Relaxed surfaces of PdV2Au2 (Immm)

Miller indices refer to the conventional cell with roughly a = 2.9 Å, b = 3.9 Å, c = 13.9 Å. A slab's termination, or an adsorbate's site, needn't be the most stable one. Unless it was free, the lattice is the bulk crystal's, which may come from another functional.

A (001) slab (8 Au, 4 Pd and 8 V atoms), relaxed in r2SCAN:
20
Lattice="4.825 0 0 1.4251 4.613 0 0 0 27.1669" pbc="T T F"
Au 0 0 7.196
Au 3.125 2.306 7.196
V 2.412 0 8.639
V 0.713 2.306 8.639
Pd 0 0 10.047
Pd 3.125 2.306 10.047
V 2.412 0 11.388
V 0.713 2.306 11.388
Au 0 0 12.813
Au 3.125 2.306 12.813
Au 2.412 0 14.354
Au 0.713 2.306 14.354
V 0 0 15.779
V 3.125 2.306 15.779
Pd 2.412 0 17.12
Pd 0.713 2.306 17.12
V 0 0 18.528
V 3.125 2.306 18.528
Au 2.412 0 19.971
Au 0.713 2.306 19.971

A (110) slab (12 Au, 6 Pd and 12 V atoms), relaxed in r2SCAN:
30
Lattice="4.825 0 0 -2.4125 7.0783 0 0 0 26.0925" pbc="T T F"
Au -0.327 2.781 7.142
Au 2.085 4.298 7.142
Pd 4.495 0 7.347
V 2.109 1.448 7.32
V -0.303 5.63 7.32
V 4.003 1.381 9.528
V 1.591 5.697 9.528
Pd 1.606 0 9.57
Au 1.561 2.772 9.598
Au -0.852 4.306 9.598
Pd 3.375 0 11.871
V 0.964 1.357 11.891
Au 3.373 2.755 11.895
Au 0.961 4.323 11.895
V -1.449 5.722 11.891
Pd 0.3 0 14.221
V 2.711 1.357 14.202
Au 0.301 2.755 14.198
Au 2.714 4.323 14.198
V 0.298 5.722 14.202
Pd 2.068 0 16.522
Au 2.114 2.772 16.495
Au -0.299 4.307 16.495
V -0.329 1.381 16.564
V 2.084 5.697 16.564
Pd 4.003 0 18.745
V 1.566 1.448 18.773
V -0.846 5.631 18.773
Au -0.823 2.781 18.951
Au 1.59 4.298 18.951

A (013) slab (32 Au, 16 Pd and 32 V atoms), relaxed in r2SCAN:
80
Lattice="5.7305 0 0 2.8573 18.3353 0 0 0 26.5555" pbc="T T F"
Pd 2.85 17.836 7.477
Pd 5.716 17.836 7.477
V 4.271 15.744 8.166
V 7.137 15.744 8.167
V 3.586 8.134 8.316
V 6.454 8.145 8.312
Au 4.249 10.933 8.501
Au 7.115 10.939 8.513
Au 1.424 4.535 8.571
Au 4.289 4.536 8.572
Au 2.836 13.419 8.578
Au 5.7 13.419 8.578
Au 2.876 2.036 8.854
Au 5.741 2.036 8.854
V 4.295 18.116 9.649
V 7.16 18.116 9.649
V 2.779 9.009 9.739
V 5.641 9.011 9.738
Pd 1.465 6.639 10.356
Pd 4.331 6.637 10.36
Pd 2.848 15.826 10.425
Pd 5.713 15.826 10.425
V 2.867 4.414 10.898
V 5.734 4.414 10.898
V 4.279 13.592 10.945
V 7.144 13.591 10.943
Au 1.446 2.088 11.418
Au 4.311 2.088 11.418
Au 2.863 11.29 11.43
Au 5.728 11.29 11.43
Au 2.861 18.025 12.044
Au 5.727 18.024 12.044
Au 1.414 8.839 12.069
Au 4.28 8.839 12.07
V 2.894 6.49 12.676
V 5.761 6.49 12.676
V 4.288 15.689 12.739
V 7.154 15.688 12.738
Pd 1.449 4.217 13.245
Pd 4.314 4.217 13.245
Pd 2.847 13.412 13.31
Pd 5.713 13.413 13.31
V 2.873 1.94 13.817
V 5.738 1.941 13.817
V 4.268 11.139 13.88
V 7.131 11.139 13.88
Au 2.882 8.791 14.485
Au 5.748 8.791 14.486
Au 4.292 17.941 14.511
Au 7.158 17.94 14.511
Au 1.434 6.34 15.126
Au 4.298 6.34 15.125
Au 2.851 15.541 15.137
Au 5.716 15.542 15.137
V 2.883 4.038 15.61
V 5.748 4.039 15.612
V 4.295 13.215 15.657
V 7.159 13.216 15.658
Pd 1.449 1.804 16.131
Pd 4.314 1.804 16.131
Pd 2.83 10.992 16.195
Pd 5.697 10.99 16.2
V 1.521 8.619 16.817
V 4.382 8.62 16.817
V 2.859 17.849 16.907
V 5.724 17.849 16.907
Au 4.286 15.594 17.701
Au 7.151 15.594 17.701
Au 1.462 4.21 17.977
Au 4.326 4.211 17.977
Au 5.777 6.691 18.043
Au 2.873 13.094 17.983
Au 5.738 13.095 17.984
Au 2.913 6.697 18.055
V 3.576 9.496 18.239
V 6.438 9.485 18.244
V 2.89 1.886 18.39
V 5.756 1.886 18.389
Pd 4.303 18.129 19.078
Pd 7.169 18.128 19.078
